Relaxed surfaces of Cu3Pt (Pm-3m)

Miller indices refer to the conventional cell with roughly a = 3.7 Å. A slab's termination, or an adsorbate's site, needn't be the most stable one. Unless it was free, the lattice is the bulk crystal's, which may come from another functional.

A (111) slab (21 Cu and 7 Pt atoms), relaxed in r2SCAN:
28
Lattice="5.2103 0 0 2.6051 4.5122 0 0 0 26.9825" pbc="T T F"
Pt 0 0 7.149
Cu 2.605 0.028 7.137
Cu 1.327 2.242 7.137
Cu 3.883 2.242 7.137
Cu 1.305 0.753 9.244
Cu 3.905 0.753 9.244
Cu 2.605 3.006 9.244
Pt 5.21 3.008 9.242
Pt 2.605 1.504 11.362
Cu 5.21 1.505 11.366
Cu 3.909 3.759 11.366
Cu 6.512 3.759 11.366
Pt 0 0 13.491
Cu 2.605 0 13.491
Cu 1.303 2.256 13.491
Cu 3.908 2.256 13.491
Cu 1.304 0.753 15.617
Cu 3.906 0.753 15.617
Cu 2.605 3.007 15.617
Pt 5.21 3.008 15.62
Pt 2.605 1.504 17.741
Cu 5.21 1.507 17.739
Cu 3.91 3.759 17.739
Cu 6.511 3.759 17.739
Pt 0 0 19.833
Cu 3.932 2.27 19.845
Cu 6.488 2.27 19.845
Cu 5.21 4.484 19.845

A (221) slab (27 Cu and 9 Pt atoms), relaxed in r2SCAN with the first 16 atoms held:
36
Lattice="5.2103 0 0 2.6051 7.8154 0 0 0 24.6586" pbc="T T F"
Pt 2.605 6.079 10.18
Cu 5.21 6.079 10.18
Cu 1.303 3.908 10.794
Cu 3.908 3.908 10.794
Cu 2.605 1.737 11.408
Pt 5.21 1.737 11.408
Cu 3.908 7.381 12.022
Cu 6.513 7.381 12.022
Cu 2.605 5.21 12.636
Pt 5.21 5.21 12.636
Cu 1.303 3.039 13.25
Cu 3.908 3.039 13.25
Pt 2.605 0.868 13.864
Cu 5.21 0.868 13.864
Cu 3.908 6.513 14.478
Cu 6.513 6.513 14.478
Cu 1.258 1.256 7.277
Cu 3.952 1.256 7.277
Cu 2.605 6.957 7.745
Pt 5.21 6.952 7.769
Cu 3.934 4.792 8.336
Cu 6.486 4.792 8.336
Pt 2.605 2.677 8.91
Cu 5.21 2.677 8.909
Cu 1.304 0.456 9.594
Cu 3.906 0.456 9.594
Pt 2.605 4.322 15.062
Cu 5.21 4.327 15.055
Cu 1.311 2.12 15.754
Cu 3.899 2.12 15.754
Pt 2.605 7.782 16.304
Cu 5.21 7.772 16.321
Cu 3.931 5.675 16.894
Cu 6.489 5.675 16.894
Pt 5.21 3.537 17.43
Cu 2.605 3.546 17.454

A (100) slab (12 Cu and 4 Pt atoms), relaxed in r2SCAN with the first 8 atoms held:
16
Lattice="3.6842 0 0 0 3.6842 0 0 0 27.1147" pbc="T T F"
Cu 1.842 0 10.794
Cu 0 1.842 10.794
Pt 0 0 12.636
Cu 1.842 1.842 12.636
Cu 1.842 0 14.478
Cu 0 1.842 14.478
Pt 0 0 16.321
Cu 1.842 1.842 16.321
Cu 1.842 0 7.169
Cu 0 1.842 7.169
Pt 0 0 8.939
Cu 1.842 1.842 8.948
Cu 1.842 0 18.176
Cu 0 1.842 18.176
Pt 0 0 19.983
Cu 1.842 1.842 19.971

A (110) slab (36 Cu and 12 Pt atoms), relaxed in r2SCAN:
48
Lattice="5.2103 0 0 0 7.3684 0 0 0 29.8508" pbc="T T F"
Pt 0 0 7.259
Cu 2.605 0 7.269
Cu 1.283 1.855 8.455
Cu 3.927 1.855 8.455
Cu 1.283 5.513 8.455
Cu 3.927 5.513 8.455
Cu 0 3.684 9.645
Pt 2.605 3.684 9.645
Cu 0 0 9.768
Pt 2.605 0 9.779
Cu 1.304 1.864 11.024
Cu 3.907 1.864 11.024
Cu 1.304 5.504 11.024
Cu 3.907 5.504 11.024
Pt 0 0 12.326
Cu 2.605 0 12.343
Pt 0 3.684 12.316
Cu 2.605 3.684 12.305
Cu 1.302 1.843 13.625
Cu 3.908 1.843 13.625
Cu 1.302 5.525 13.625
Cu 3.908 5.525 13.625
Cu 0 0 14.928
Pt 2.605 0 14.936
Cu 0 3.684 14.922
Pt 2.605 3.684 14.915
Cu 1.302 1.841 16.226
Cu 3.908 1.841 16.226
Cu 1.302 5.527 16.226
Cu 3.908 5.527 16.226
Pt 0 0 17.534
Cu 2.605 0 17.546
Pt 0 3.684 17.525
Cu 2.605 3.684 17.508
Cu 1.304 1.82 18.827
Cu 3.907 1.82 18.827
Cu 1.304 5.549 18.827
Cu 3.907 5.549 18.827
Cu 0 3.684 20.083
Pt 2.605 3.684 20.072
Cu 0 0 20.206
Pt 2.605 0 20.206
Cu 1.283 1.829 21.395
Cu 3.927 1.829 21.395
Cu 1.283 5.539 21.395
Cu 3.927 5.539 21.395
Pt 0 3.684 22.591
Cu 2.605 3.684 22.581
